Relaxed point defects in TbYSb2 (P-3m1)

Each is one defect in a periodic cell, named by the atoms that it adds and removes. Nearby atoms may have rearranged, and its site needn't be the most stable one. Unless it was free, the lattice is the bulk crystal's, which may come from another functional.

One interstitial H atom (HSb6Tb3Y3), relaxed in r2SCAN+rVV10 with the lattice free:
13
Lattice="-0.0012 0.0007 7.504 6.5297 3.7971 -0.0007 -6.5052 3.7563 0.0014" pbc="T T T"
Tb 2.211 3.821 0.047
Tb -2.08 3.899 0.047
Tb -6.397 3.808 0.053
Sb -4.227 2.555 1.898
Sb 0.042 2.565 1.901
Sb 4.427 2.65 1.9
Y -6.392 3.805 3.741
Y 2.211 3.821 3.748
Y -2.081 3.9 3.749
H -0.671 0.501 5.642
Sb 2.261 1.349 5.646
Sb -2.311 1.449 5.647
Sb 0.085 5.092 5.647
